Relaxed point defects in ZnSnN2 (Pna21)

Each is one defect in a periodic cell, named by the atoms that it adds and removes. Nearby atoms may have rearranged, and its site needn't be the most stable one. Unless it was free, the lattice is the bulk crystal's, which may come from another functional.

Al in place of one Sn atom (AlN32Sn15Zn16, charge +1), loosely relaxed in r2SCAN:
64
Lattice="-5.8461 -6.7331 5.4736 5.8461 -6.7331 5.4736 -5.8461 6.7331 5.4736" pbc="T T T"
N 0.458 -2.518 2.076
Zn -0.494 -0.842 2.776
N -3.395 -5.895 4.807
N 2.484 -5.856 4.848
N -0.52 -4.236 4.841
N -0.497 -0.807 4.818
N -3.377 0.853 4.796
N -3.463 -2.519 4.857
Zn 0.49 -5.892 5.494
Zn -2.471 -4.189 5.489
Zn 3.349 -4.116 5.467
Sn 0.425 -2.523 5.509
Sn -2.437 -0.854 5.495
Zn -2.376 2.541 5.461
Sn -5.319 4.217 5.481
Zn -5.18 -6.158 5.606
Al -5.124 -2.53 5.638
Zn -5.134 1.141 5.594
N -2.437 -7.589 7.542
N -5.359 -5.896 7.545
N -2.447 -4.217 7.542
N 3.399 -4.192 7.508
N -5.302 -2.521 7.474
N -5.349 0.853 7.532
N -2.453 2.547 7.51
N 3.415 -7.58 7.578
N 0.456 -5.936 7.575
N 0.469 -2.517 7.584
N -2.429 -0.829 7.568
Zn -6.297 -0.87 8.146
Zn -3.44 -9.256 8.203
Zn -0.462 -7.659 8.193
Sn -3.405 -5.903 8.246
Sn 2.422 -5.884 8.196
Sn -6.335 -4.164 8.154
Sn -0.513 -4.221 8.22
Zn -3.385 -2.521 8.202
Zn -0.489 -0.816 8.213
Sn -3.397 0.857 8.247
Sn -6.372 2.529 8.244
Zn 2.421 -9.25 8.274
N -0.654 -8.465 10.114
N -0.697 -10.069 10.177
N -3.546 -9.275 10.242
N -6.29 -4.212 10.236
N -3.33 -2.534 10.246
N -6.278 -0.825 10.21
N -3.346 -5.94 10.322
N -0.474 -4.219 10.301
N -9.223 -2.524 10.264
N -0.465 -0.817 10.27
Sn -2.439 -7.707 10.945
Sn -5.283 -2.522 10.872
Sn -8.198 -0.848 10.941
Zn -5.361 -5.881 10.97
Zn -2.43 -4.223 10.98
Sn -2.404 -0.841 10.981
N -5.299 -2.501 12.914
N -2.43 -7.587 13.014
N -2.457 -4.194 13.024
N -5.401 -5.836 13.064
Zn -3.412 -9.258 13.691
Sn -3.432 -5.892 13.671
Sn -6.355 -4.079 13.668

Al in place of one Sn atom (AlN80Sn39Zn40, charge -1), relaxed in r2SCAN:
160
Lattice="0 13.4662 0 5.8461 6.7331 -10.9472 -11.6923 6.7331 -5.4736" pbc="T T T"
N -5.364 17.681 -14.498
N -5.384 14.298 -14.368
N -2.459 15.993 -14.37
N -5.381 21.035 -14.369
N -2.454 22.734 -14.368
N -2.441 12.619 -14.344
N -2.439 19.356 -14.345
N -5.367 24.411 -14.341
Zn -3.41 10.943 -13.68
Zn -6.332 12.628 -13.681
Zn -0.485 12.621 -13.683
Sn -3.444 14.309 -13.688
Sn -6.333 16.039 -13.747
Sn -0.523 15.989 -13.687
Zn -3.464 17.679 -13.743
Zn -6.301 19.311 -13.729
Zn -0.491 19.357 -13.692
Sn -3.439 21.039 -13.692
Sn -6.361 22.718 -13.682
Sn -0.514 22.724 -13.679
N -3.394 17.665 -11.661
N -6.31 19.355 -11.653
N -0.478 9.257 -11.603
N -3.392 10.932 -11.626
N 2.461 10.932 -11.63
N -6.323 12.623 -11.627
N -0.466 12.626 -11.631
N -3.408 14.305 -11.608
N 2.466 14.281 -11.596
N -6.326 15.992 -11.646
N -0.477 15.981 -11.607
N 2.463 17.665 -11.631
N -0.462 19.366 -11.635
N -3.406 21.045 -11.611
N 2.458 21.055 -11.6
N -6.335 22.718 -11.604
Zn -5.372 14.313 -10.965
Zn 0.502 14.3 -10.951
Zn -8.277 15.988 -10.964
Zn -2.443 15.989 -10.958
Sn -5.331 17.666 -10.958
Sn 0.518 17.674 -10.952
Sn -8.249 19.358 -10.957
Sn -2.412 19.351 -10.963
Zn -5.366 21.034 -10.956
Zn -2.434 9.251 -10.945
Zn 3.47 9.272 -10.949
Sn -5.335 10.938 -10.941
Sn 0.53 10.943 -10.941
Sn -8.265 12.616 -10.934
Sn -2.406 12.622 -10.945
Sn 3.512 12.588 -10.948
Zn 3.41 15.976 -10.947
Sn 3.446 19.36 -10.945
Zn 0.495 21.047 -10.946
Zn -8.295 22.727 -10.942
N 3.405 5.883 -8.87
N 0.473 7.569 -8.894
N -8.316 9.276 -8.888
N -2.457 9.259 -8.891
N 3.39 9.261 -8.894
N -5.37 10.945 -8.864
N 0.48 10.946 -8.865
N -8.298 12.611 -8.859
N -2.446 12.619 -8.867
N 3.408 12.614 -8.868
N -5.386 14.301 -8.903
N 0.465 14.298 -8.899
N -8.304 15.994 -8.906
N -2.459 15.992 -8.902
N 3.388 15.993 -8.895
N -5.364 17.678 -8.877
N 0.481 17.677 -8.877
N -2.445 19.35 -8.882
N -8.288 19.356 -8.879
N -5.385 21.04 -8.898
Sn -3.443 7.569 -8.21
Sn 2.419 7.577 -8.206
Sn -6.376 9.26 -8.201
Sn -0.513 9.255 -8.207
Zn -3.414 10.938 -8.204
Zn 2.444 10.939 -8.213
Zn -6.344 12.625 -8.199
Zn -0.488 12.624 -8.206
Sn -9.288 14.306 -8.203
Sn -3.446 14.307 -8.207
Sn 2.411 14.297 -8.216
Sn -6.365 15.992 -8.212
Sn -0.514 15.989 -8.216
Zn -9.254 17.676 -8.213
Zn -3.408 17.672 -8.21
Zn 2.438 17.673 -8.212
Zn -6.334 19.357 -8.213
Zn -0.488 19.357 -8.217
Sn -9.291 21.043 -8.209
Zn -9.293 10.946 -8.141
N 2.448 4.201 -6.166
N -0.472 5.893 -6.169
N -3.404 10.938 -6.153
N 2.451 10.936 -6.158
N -0.474 12.63 -6.153
N -9.235 17.669 -6.16
N -3.387 17.67 -6.155
N -6.313 19.36 -6.161
N -9.252 7.576 -6.136
N -3.412 7.579 -6.133
N 2.437 7.573 -6.129
N -6.362 9.258 -6.125
N -0.484 9.252 -6.13
N -9.399 10.939 -6.106
N -6.357 12.622 -6.148
N -9.254 14.315 -6.132
N -3.42 14.314 -6.128
N 2.434 14.31 -6.135
N -6.331 15.989 -6.137
N -0.488 15.982 -6.146
Sn 0.507 4.2 -5.471
Sn -2.405 5.896 -5.462
Zn -11.218 7.643 -5.478
Zn -5.376 7.581 -5.472
Zn 0.481 7.564 -5.469
Zn -8.361 9.307 -5.485
Zn -2.442 9.261 -5.47
Al -11.191 10.942 -5.467
Sn -5.354 10.945 -5.472
Sn 0.513 10.941 -5.466
Sn -8.329 12.575 -5.48
Sn -2.417 12.627 -5.467
Zn -11.222 14.244 -5.485
Zn -5.388 14.298 -5.471
Zn 0.477 14.314 -5.459
Zn -8.29 15.982 -5.476
Zn -2.431 15.991 -5.458
Sn -11.178 17.673 -5.471
Sn -5.331 17.673 -5.472
Sn -8.256 19.363 -5.474
N -5.36 4.211 -3.397
N 0.48 4.217 -3.416
N -2.427 5.886 -3.388
N -5.375 7.567 -3.418
N 0.46 7.562 -3.416
N -2.457 9.259 -3.418
N -5.365 10.943 -3.395
N 0.478 10.949 -3.391
N -2.441 12.621 -3.392
N -5.371 14.306 -3.417
N 0.455 14.326 -3.406
N -2.434 16.001 -3.408
Sn -0.498 2.564 -2.655
Zn -3.401 4.207 -2.73
Zn -0.463 5.87 -2.671
Sn -3.433 7.566 -2.722
Sn -0.514 9.254 -2.728
Zn -3.409 10.941 -2.737
Zn -0.482 12.638 -2.728
Sn -3.426 14.319 -2.729
N -0.476 9.24 -0.653
N -0.456 12.644 -0.675
N -0.414 2.644 -0.599
N -0.393 5.773 -0.634

Ga in place of one Sn atom (GaN32Sn15Zn16, charge +1), loosely relaxed in r2SCAN:
64
Lattice="-5.8461 -6.7331 5.4736 5.8461 -6.7331 5.4736 -5.8461 6.7331 5.4736" pbc="T T T"
N 0.455 -2.517 2.073
Zn -0.493 -0.843 2.774
N -3.395 -5.896 4.807
N 2.484 -5.856 4.845
N -0.506 -4.242 4.837
N -3.393 -2.534 4.822
N -0.488 -0.8 4.816
N -3.381 0.853 4.796
Zn 0.494 -5.894 5.494
Zn -2.446 -4.21 5.489
Zn 3.34 -4.115 5.469
Sn 0.42 -2.523 5.509
Sn -2.425 -0.843 5.492
Zn -2.383 2.544 5.461
Sn -5.322 4.216 5.479
Zn -5.183 -6.149 5.602
Zn -5.141 1.128 5.592
Ga -5.076 -2.54 5.67
N -2.444 -7.589 7.54
N -5.362 -5.895 7.542
N -2.446 -4.219 7.54
N 3.394 -4.194 7.509
N -5.351 0.854 7.531
N -2.46 2.547 7.506
N 3.417 -7.576 7.575
N 0.453 -5.938 7.574
N -5.303 -2.511 7.552
N 0.465 -2.517 7.584
N -2.43 -0.829 7.564
Zn -3.443 -9.256 8.207
Zn 2.425 -9.252 8.249
Zn -0.466 -7.661 8.186
Sn -3.409 -5.902 8.245
Sn 2.417 -5.887 8.196
Sn -6.345 -4.176 8.165
Sn -0.512 -4.223 8.22
Zn -3.365 -2.523 8.218
Zn -6.312 -0.853 8.157
Zn -0.489 -0.814 8.214
Sn -3.4 0.857 8.245
Sn -6.372 2.53 8.241
N -0.678 -8.47 10.091
N -0.732 -10.058 10.162
N -3.553 -9.273 10.244
N -6.296 -4.214 10.245
N -6.282 -0.822 10.217
N -3.348 -5.936 10.32
N -0.474 -4.222 10.3
N -9.227 -2.524 10.261
N -3.324 -2.533 10.254
N -0.463 -0.815 10.268
Sn -2.444 -7.704 10.945
Sn -5.283 -2.52 10.865
Sn -8.204 -0.85 10.942
Zn -5.356 -5.877 10.973
Zn -2.428 -4.224 10.979
Sn -2.401 -0.836 10.981
N -5.298 -2.501 12.908
N -2.437 -7.585 13.013
N -2.455 -4.199 13.019
N -5.403 -5.833 13.065
Zn -3.415 -9.257 13.689
Sn -3.434 -5.889 13.672
Sn -6.359 -4.076 13.661

Ga in place of one Sn atom (GaN32Sn15Zn16, atomic moments summing to 0.7 μB), loosely relaxed in r2SCAN:
64
Lattice="-5.8461 -6.7331 5.4736 5.8461 -6.7331 5.4736 -5.8461 6.7331 5.4736" pbc="T T T"
N 0.472 -2.53 2.088
Zn -0.521 -0.863 2.743
N -4.028 -1.921 4.594
N -3.423 -5.899 4.834
N 2.421 -5.89 4.812
N -0.505 -4.196 4.812
N -0.545 -0.865 4.8
N -3.316 1 4.816
Zn -5.385 -5.898 5.495
Zn 0.493 -5.904 5.474
Zn 3.382 -4.2 5.47
Sn 0.489 -2.507 5.511
Sn -2.494 -0.761 5.478
Zn -5.266 0.794 5.466
Zn -2.384 2.592 5.512
Sn -5.344 4.182 5.489
Zn -2.283 -4.497 5.598
Ga -5.536 -2.689 5.629
N 3.382 -7.565 7.543
N -5.382 -5.934 7.544
N 0.463 -5.873 7.515
N -2.471 -4.227 7.543
N 3.375 -4.193 7.514
N -5.397 -2.556 7.523
N -2.467 -0.839 7.549
N -5.398 0.833 7.519
N -2.391 -7.579 7.597
N 0.454 -2.525 7.584
N -2.457 2.542 7.557
Zn -3.415 -9.255 8.246
Zn 2.344 -9.225 8.17
Zn -0.389 -7.623 8.199
Sn 2.402 -5.868 8.228
Sn -6.38 -4.237 8.204
Zn -3.455 -2.523 8.16
Zn -6.35 -0.868 8.184
Zn -0.513 -0.841 8.225
Sn -3.456 0.856 8.217
Sn -6.385 2.521 8.203
Sn -3.457 -5.927 8.272
Sn -0.524 -4.216 8.254
N 0.539 -7.789 10.037
N -3.374 -2.537 10.228
N -6.321 -0.836 10.247
N -0.502 -10.957 10.329
N -3.436 -9.258 10.284
N -3.432 -5.916 10.341
N -0.493 -4.277 10.33
N -6.312 -4.235 10.269
N -9.252 -2.518 10.279
N -0.475 -0.859 10.274
Sn -5.326 -2.544 10.882
Sn -2.42 -0.842 10.945
Sn -2.306 -7.612 10.958
Zn -5.397 -5.916 10.978
Zn -2.471 -4.223 10.973
Sn -8.247 -0.867 10.978
N -5.397 -2.57 12.92
N -5.408 -5.898 13.028
N -2.476 -7.58 13.056
N -2.502 -4.171 13.054
Zn -3.418 -9.258 13.693
Sn -3.465 -5.897 13.692
Sn -6.362 -4.19 13.732

Ga in place of one Sn atom (GaN80Sn39Zn40, charge -1), relaxed in r2SCAN:
160
Lattice="0 13.4662 0 5.8461 6.7331 -10.9472 -11.6923 6.7331 -5.4736" pbc="T T T"
N -5.383 14.299 -14.368
N -2.456 15.992 -14.37
N -5.359 17.689 -14.437
N -5.38 21.039 -14.368
N -2.455 22.734 -14.368
N -2.441 12.619 -14.343
N -2.438 19.357 -14.343
N -5.366 24.413 -14.34
Zn -3.411 10.944 -13.68
Zn -6.332 12.63 -13.682
Zn -0.486 12.623 -13.682
Sn -3.444 14.31 -13.687
Sn -6.34 16.032 -13.736
Sn -0.521 15.989 -13.685
Zn -3.452 17.677 -13.731
Zn -6.307 19.324 -13.717
Zn -0.49 19.359 -13.69
Sn -3.439 21.039 -13.69
Sn -6.361 22.721 -13.682
Sn -0.515 22.725 -13.679
N -3.392 17.666 -11.653
N -0.481 9.258 -11.603
N -3.393 10.933 -11.627
N 2.458 10.933 -11.63
N -6.322 12.624 -11.628
N -0.468 12.629 -11.63
N -3.409 14.307 -11.607
N 2.457 14.287 -11.597
N -6.33 15.99 -11.637
N -0.479 15.984 -11.607
N 2.461 17.666 -11.631
N -6.313 19.359 -11.645
N -0.464 19.367 -11.634
N -3.406 21.046 -11.61
N 2.45 21.052 -11.601
N -6.335 22.719 -11.604
Zn -5.372 14.313 -10.962
Zn -8.281 15.991 -10.959
Zn -2.443 15.99 -10.955
Sn -5.332 17.668 -10.959
Sn 0.517 17.676 -10.951
Sn -8.252 19.361 -10.952
Sn -2.412 19.353 -10.958
Zn -5.366 21.037 -10.954
Zn -2.436 9.253 -10.945
Zn 3.455 9.269 -10.949
Sn -5.336 10.939 -10.941
Sn 0.526 10.945 -10.941
Sn -8.263 12.62 -10.937
Sn -2.408 12.623 -10.945
Sn 3.5 12.594 -10.948
Zn 0.498 14.305 -10.95
Zn 3.41 15.977 -10.948
Sn 3.444 19.36 -10.946
Zn 0.493 21.048 -10.946
Zn -8.294 22.727 -10.944
N 3.404 5.885 -8.87
N 0.47 7.57 -8.894
N -8.313 9.272 -8.892
N -2.458 9.262 -8.892
N 3.387 9.263 -8.893
N -5.37 10.946 -8.865
N 0.479 10.948 -8.865
N -8.296 12.614 -8.863
N -2.447 12.62 -8.867
N 3.407 12.617 -8.867
N -5.386 14.302 -8.901
N 0.464 14.3 -8.898
N -8.305 15.995 -8.902
N -2.46 15.993 -8.9
N 3.388 15.995 -8.895
N -5.365 17.679 -8.877
N 0.481 17.679 -8.876
N -8.289 19.356 -8.875
N -2.445 19.352 -8.879
N -5.384 21.04 -8.897
Sn -3.443 7.571 -8.21
Sn 2.417 7.578 -8.207
Sn -6.374 9.26 -8.202
Sn -0.514 9.258 -8.208
Zn -9.286 10.945 -8.155
Zn -3.415 10.94 -8.204
Zn 2.443 10.942 -8.21
Zn -6.343 12.626 -8.199
Zn -0.489 12.625 -8.207
Sn -9.288 14.306 -8.202
Sn -3.447 14.308 -8.207
Sn 2.409 14.3 -8.215
Sn -6.365 15.994 -8.213
Sn -0.515 15.991 -8.215
Zn -9.255 17.676 -8.211
Zn -3.41 17.674 -8.212
Zn 2.438 17.675 -8.212
Zn -6.334 19.358 -8.212
Zn -0.488 19.358 -8.216
Sn -9.291 21.044 -8.207
N 2.449 4.203 -6.165
N -0.471 5.893 -6.168
N -3.401 10.939 -6.153
N 2.451 10.939 -6.156
N -0.473 12.63 -6.154
N -9.235 17.668 -6.159
N -3.388 17.671 -6.158
N -6.312 19.361 -6.16
N -9.25 7.575 -6.134
N -3.409 7.581 -6.134
N 2.437 7.576 -6.131
N -6.348 9.255 -6.126
N -0.484 9.253 -6.131
N -9.345 10.93 -6.128
N -6.347 12.626 -6.149
N -9.253 14.315 -6.131
N -3.417 14.316 -6.129
N 2.434 14.312 -6.135
N -6.33 15.989 -6.137
N -0.488 15.983 -6.144
Sn 0.508 4.201 -5.471
Sn -2.406 5.896 -5.465
Zn -11.215 7.627 -5.478
Zn -5.37 7.579 -5.471
Zn 0.481 7.567 -5.471
Zn -8.341 9.297 -5.484
Zn -2.44 9.262 -5.47
Ga -11.186 10.943 -5.464
Sn -5.349 10.945 -5.472
Sn 0.512 10.942 -5.466
Sn -8.316 12.582 -5.478
Sn -2.416 12.628 -5.467
Zn -11.22 14.254 -5.482
Zn -5.383 14.3 -5.471
Zn 0.478 14.313 -5.462
Zn -8.289 15.983 -5.475
Zn -2.432 15.993 -5.462
Sn -11.177 17.672 -5.47
Sn -5.331 17.673 -5.472
Sn -8.255 19.361 -5.473
N -5.361 4.212 -3.396
N 0.481 4.217 -3.413
N -2.431 5.887 -3.392
N -5.375 7.568 -3.418
N 0.462 7.566 -3.42
N -2.456 9.26 -3.418
N -5.364 10.944 -3.395
N 0.478 10.949 -3.391
N -2.441 12.623 -3.392
N -5.373 14.306 -3.418
N 0.457 14.323 -3.411
N -2.438 16.001 -3.413
Sn -0.501 2.56 -2.666
Zn -3.402 4.208 -2.731
Zn -0.467 5.874 -2.687
Sn -3.434 7.567 -2.723
Sn -0.514 9.255 -2.728
Zn -3.409 10.942 -2.737
Zn -0.482 12.638 -2.728
Sn -3.428 14.32 -2.73
N -0.414 5.819 -0.658
N -0.477 9.244 -0.653
N -0.459 12.638 -0.677
N -0.442 2.597 -0.609

V in place of one Sn atom (N32Sn15VZn16, atomic moments summing to 0.9 μB), loosely relaxed in r2SCAN:
64
Lattice="-5.8461 -6.7331 5.4736 5.8461 -6.7331 5.4736 -5.8461 6.7331 5.4736" pbc="T T T"
N 0.477 -2.515 2.078
Zn -0.491 -0.833 2.742
N -3.407 -5.894 4.808
N 2.454 -5.873 4.812
N -0.506 -4.206 4.824
N -0.497 -0.844 4.796
N -3.41 0.85 4.813
N -3.514 -2.542 4.858
Zn -5.352 -5.857 5.476
Zn 0.486 -5.887 5.473
Zn -2.482 -4.201 5.479
Zn 3.419 -4.191 5.475
V -5.334 -2.507 5.453
Sn 0.506 -2.52 5.481
Sn -2.45 -0.864 5.469
Zn -5.357 0.814 5.469
Zn -2.417 2.521 5.462
Sn -5.331 4.213 5.475
N -5.368 -2.505 7.378
N 0.488 -9.245 7.531
N -5.371 -5.902 7.521
N 0.472 -5.895 7.535
N -2.464 -4.206 7.533
N 3.394 -4.195 7.516
N -2.442 -0.838 7.546
N -5.374 0.852 7.523
N -2.437 2.538 7.525
N -2.422 -7.578 7.557
N 3.397 -7.585 7.557
N 0.477 -2.52 7.558
Sn -6.338 -4.177 8.142
Zn -3.411 -9.256 8.203
Zn 2.411 -9.255 8.244
Zn -0.461 -7.587 8.233
Sn -3.435 -5.901 8.222
Sn 2.423 -5.881 8.21
Sn -0.523 -4.208 8.215
Zn -3.423 -2.512 8.169
Zn -6.311 -0.842 8.173
Zn -0.49 -0.831 8.206
Sn -3.43 0.854 8.206
Sn -6.368 2.532 8.217
N -6.317 -4.204 10.235
N -3.397 -2.528 10.234
N -6.305 -0.839 10.238
N -0.417 -10.814 10.322
N -3.404 -9.266 10.256
N -0.43 -7.688 10.314
N -3.403 -5.907 10.299
N -0.482 -4.223 10.294
N -9.234 -2.53 10.271
N -0.47 -0.818 10.267
Zn -5.381 -5.888 10.943
Zn -2.445 -4.21 10.948
Sn -5.332 -2.532 10.938
Sn -8.243 -0.839 10.949
Sn -2.391 -7.599 10.957
Sn -2.417 -0.843 10.95
N -2.435 -7.582 13.032
N -5.383 -5.88 13.005
N -2.464 -4.191 13.009
Zn -3.41 -9.257 13.689
Sn -3.437 -5.895 13.677
Sn -6.347 -4.18 13.718

V in place of one Sn atom (N80Sn39VZn40, charge +1), relaxed in r2SCAN:
160
Lattice="0 13.4662 0 5.8461 6.7331 -10.9472 -11.6923 6.7331 -5.4736" pbc="T T T"
N -5.37 17.664 -14.581
N -2.439 12.62 -14.353
N -5.377 14.302 -14.382
N -2.463 15.998 -14.384
N -2.446 19.352 -14.355
N -5.375 21.034 -14.384
N -2.454 22.729 -14.379
N -5.361 24.411 -14.35
Zn -3.404 10.943 -13.687
Zn -6.332 12.619 -13.685
Zn -0.483 12.621 -13.691
Sn -3.433 14.303 -13.685
Sn -6.35 15.998 -13.729
Sn -0.516 15.993 -13.69
Zn -3.397 17.679 -13.722
Zn -6.318 19.365 -13.72
Zn -0.482 19.357 -13.693
Sn -3.435 21.047 -13.685
Sn -6.362 22.725 -13.686
Sn -0.512 22.727 -13.688
N -6.316 15.999 -11.656
N -3.392 17.665 -11.672
N -6.299 19.347 -11.673
N -0.475 9.254 -11.613
N -3.383 10.933 -11.637
N 2.468 10.93 -11.642
N -6.316 12.626 -11.635
N -0.458 12.629 -11.64
N -3.403 14.307 -11.615
N 2.477 14.285 -11.608
N -0.473 15.98 -11.614
N 2.463 17.667 -11.637
N -0.457 19.366 -11.641
N -3.404 21.045 -11.614
N 2.469 21.06 -11.61
N -6.332 22.719 -11.61
Zn -5.362 14.308 -10.966
Zn 0.501 14.302 -10.953
Zn -8.279 15.99 -10.969
Zn -2.434 15.986 -10.958
Sn 0.519 17.673 -10.95
Sn -8.244 19.351 -10.968
Sn -2.403 19.356 -10.962
Zn -5.363 21.037 -10.961
Zn 0.496 21.047 -10.951
Zn -2.431 9.254 -10.946
Zn 3.405 9.274 -10.94
Sn -5.324 10.939 -10.949
Sn 0.52 10.941 -10.948
Sn -8.256 12.614 -10.94
Sn -2.4 12.622 -10.946
Sn 3.467 12.593 -10.944
Zn 3.41 15.983 -10.948
Sn -5.32 17.67 -10.95
Sn 3.442 19.357 -10.947
Zn -8.291 22.729 -10.947
N 3.41 5.886 -8.873
N 0.474 7.571 -8.901
N -8.316 9.279 -8.884
N -2.453 9.259 -8.896
N 3.397 9.26 -8.906
N -5.363 10.948 -8.873
N 0.489 10.945 -8.873
N -8.299 12.605 -8.854
N -2.438 12.619 -8.871
N 3.424 12.612 -8.874
N -5.383 14.303 -8.911
N 0.476 14.296 -8.903
N -8.296 15.996 -8.917
N -2.457 15.993 -8.907
N 3.392 15.991 -8.9
N -5.359 17.678 -8.878
N 0.483 17.676 -8.874
N -2.444 19.35 -8.886
N -8.28 19.353 -8.89
N -5.384 21.039 -8.907
Sn -3.441 7.571 -8.215
Sn 2.41 7.567 -8.205
Sn -6.365 9.263 -8.216
Sn -0.511 9.257 -8.209
Zn -9.294 10.94 -8.21
Zn -3.406 10.938 -8.215
Zn 2.44 10.938 -8.214
Zn -6.334 12.625 -8.217
Zn -0.483 12.623 -8.212
Sn -9.281 14.314 -8.225
Sn -3.441 14.306 -8.214
Sn 2.414 14.304 -8.212
Sn -6.359 15.991 -8.213
Sn -0.515 15.984 -8.221
Zn -9.249 17.675 -8.227
Zn -3.401 17.672 -8.211
Zn 2.44 17.672 -8.217
Zn -6.327 19.359 -8.219
Zn -0.487 19.359 -8.224
Sn -9.28 21.036 -8.223
N 2.452 4.201 -6.167
N -0.475 5.899 -6.172
N -3.406 10.937 -6.163
N 2.456 10.933 -6.169
N -6.362 12.614 -6.164
N -0.47 12.629 -6.159
N -9.238 17.667 -6.174
N -3.387 17.669 -6.156
N -6.318 19.362 -6.169
N -9.259 7.576 -6.149
N -3.42 7.581 -6.135
N 2.441 7.573 -6.128
N -6.375 9.267 -6.137
N -0.484 9.25 -6.131
N -9.455 10.953 -6.092
N -9.261 14.311 -6.15
N -3.421 14.312 -6.133
N 2.441 14.309 -6.133
N -6.335 15.987 -6.14
N -0.486 15.979 -6.143
Sn 0.507 4.207 -5.498
Sn -2.411 5.897 -5.47
Zn -11.186 7.586 -5.469
Zn -5.382 7.583 -5.481
Zn 0.48 7.567 -5.473
Zn -8.329 9.251 -5.477
Zn -2.444 9.261 -5.478
V -11.198 10.932 -5.478
Sn -5.348 10.941 -5.477
Sn 0.515 10.94 -5.476
Sn -8.303 12.616 -5.476
Sn -2.414 12.623 -5.478
Zn -11.189 14.29 -5.478
Zn -5.383 14.3 -5.48
Zn 0.48 14.306 -5.472
Zn -8.288 15.99 -5.483
Zn -2.436 15.989 -5.471
Sn -11.177 17.671 -5.479
Sn -5.331 17.674 -5.479
Sn -8.256 19.354 -5.48
N -5.36 4.213 -3.404
N 0.477 4.22 -3.424
N -2.423 5.887 -3.384
N -5.379 7.57 -3.427
N 0.459 7.56 -3.409
N -2.46 9.264 -3.426
N -5.366 10.946 -3.404
N 0.483 10.947 -3.398
N -2.439 12.62 -3.401
N -5.376 14.303 -3.428
N 0.459 14.318 -3.404
N -2.44 16 -3.404
Sn -0.5 2.553 -2.726
Zn -3.409 4.213 -2.746
Zn -0.466 5.876 -2.733
Sn -3.434 7.572 -2.739
Sn -0.52 9.26 -2.741
Zn -3.41 10.945 -2.743
Zn -0.487 12.626 -2.739
Sn -3.434 14.306 -2.74
N -0.478 9.231 -0.662
N -0.46 12.649 -0.685
N -0.377 2.69 -0.611
N -0.379 5.722 -0.616

Si in place of one N atom (N31SiSn16Zn16, charge -1), loosely relaxed in r2SCAN:
64
Lattice="-5.8461 -6.7331 5.4736 5.8461 -6.7331 5.4736 -5.8461 6.7331 5.4736" pbc="T T T"
N 0.483 -2.494 2.074
Zn -0.483 -0.859 2.761
N -3.345 -2.541 4.658
N -3.422 -5.864 4.831
N 2.435 -5.901 4.799
N -0.467 -4.192 4.832
N -0.459 -0.853 4.8
N -3.425 0.804 4.841
Sn -5.331 -2.54 5.3
Zn -5.384 -5.856 5.476
Zn 0.498 -5.872 5.481
Zn -2.437 -4.186 5.474
Zn 3.421 -4.219 5.467
Sn 0.537 -2.517 5.506
Sn -2.407 -0.885 5.477
Zn -5.387 0.805 5.488
Zn -2.485 2.505 5.485
Sn -5.331 4.207 5.48
N -5.399 -5.964 7.522
N 0.485 -5.939 7.51
N -2.35 -4.258 7.518
N 3.318 -4.272 7.524
N -2.324 -0.797 7.548
N -5.405 0.938 7.527
N -2.529 2.524 7.522
N -2.501 -7.576 7.563
N 3.427 -7.579 7.557
N 0.504 -2.535 7.574
Si -5.23 -2.33 7.678
Zn 2.427 -9.26 8.111
Zn -0.531 -7.591 8.118
Zn -3.426 -9.258 8.232
Sn -3.463 -5.864 8.213
Sn 2.387 -5.948 8.245
Sn -6.433 -4.299 8.246
Sn -0.439 -4.255 8.225
Zn -0.418 -0.83 8.225
Sn -3.466 0.804 8.201
Sn -6.37 2.593 8.239
Zn -3.087 -2.558 8.315
Zn -6.509 -0.607 8.304
N -0.493 -7.54 10.137
N -0.514 -10.97 10.17
N -3.377 -9.258 10.282
N -3.406 -5.882 10.283
N -0.461 -4.22 10.292
N -9.241 -2.529 10.258
N -6.364 -0.779 10.35
N -0.449 -0.833 10.264
N -6.382 -4.27 10.362
N -3.316 -2.537 10.363
Sn -5.34 -2.529 10.844
Sn -2.382 -7.563 10.944
Zn -5.349 -5.909 10.951
Zn -2.41 -4.241 10.966
Sn -8.302 -0.832 10.98
Sn -2.381 -0.814 10.971
N -5.384 -2.53 12.943
N -2.532 -7.529 13.017
N -5.378 -5.89 12.982
N -2.442 -4.212 12.996
Sn -6.41 -4.213 13.58
Zn -3.374 -9.27 13.68
Sn -3.475 -5.844 13.706

Si in place of one N atom (N31SiSn16Zn16, charge +1), loosely relaxed in r2SCAN:
64
Lattice="-5.8461 -6.7331 5.4736 5.8461 -6.7331 5.4736 -5.8461 6.7331 5.4736" pbc="T T T"
N 0.484 -2.457 2.11
Zn -0.484 -0.814 2.785
N -3.358 -2.612 4.61
N -3.428 -5.892 4.821
N 2.439 -5.889 4.806
N -0.482 -4.189 4.848
N -3.421 0.807 4.831
N -0.523 -0.845 4.864
Sn -5.346 -2.542 5.21
Sn -2.502 -0.943 5.429
Zn -5.365 -5.871 5.488
Zn 0.494 -5.86 5.491
Zn -2.442 -4.224 5.467
Zn 3.428 -4.207 5.479
Sn 0.524 -2.515 5.501
Zn -5.396 0.819 5.482
Zn -2.452 2.489 5.453
Sn -5.333 4.178 5.52
N -5.349 -5.941 7.529
N 0.598 -5.912 7.511
N -2.329 -4.347 7.516
N 3.546 -4.17 7.535
Si -4.93 -1.941 7.531
N -3.212 -1.141 7.456
N -5.48 1.027 7.521
N -2.517 2.435 7.495
N -2.45 -7.657 7.555
N 3.444 -7.563 7.557
N 0.524 -2.56 7.57
Zn 2.407 -9.236 8.082
Zn -0.48 -7.562 8.116
Zn -3.415 -9.312 8.234
Sn -3.417 -5.981 8.225
Sn 2.523 -5.854 8.233
Sn -0.393 -4.291 8.23
Sn -6.164 -4.17 8.237
Sn -3.581 0.832 8.226
Zn -0.154 -0.89 8.338
Zn -6.51 -0.562 8.34
Sn -6.431 2.656 8.261
Zn -2.956 -2.856 8.555
N -0.505 -7.52 10.125
N -0.517 -10.993 10.193
N -3.39 -9.27 10.283
N -3.427 -5.911 10.293
N -6.342 -4.224 10.324
N -0.491 -4.213 10.289
N -9.255 -2.557 10.263
N -0.458 -0.854 10.277
N -3.359 -2.536 10.413
N -6.369 -0.771 10.359
Sn -2.384 -7.581 10.946
Zn -5.374 -5.902 10.942
Sn -5.37 -2.5 10.918
Zn -2.418 -4.288 10.988
Sn -8.312 -0.858 10.972
Sn -2.388 -0.8 10.976
N -2.496 -7.544 13.025
N -5.408 -5.942 12.985
N -2.489 -4.196 12.988
N -5.407 -2.551 12.989
Sn -6.418 -4.25 13.606
Zn -3.323 -9.278 13.694
Sn -3.463 -5.851 13.698
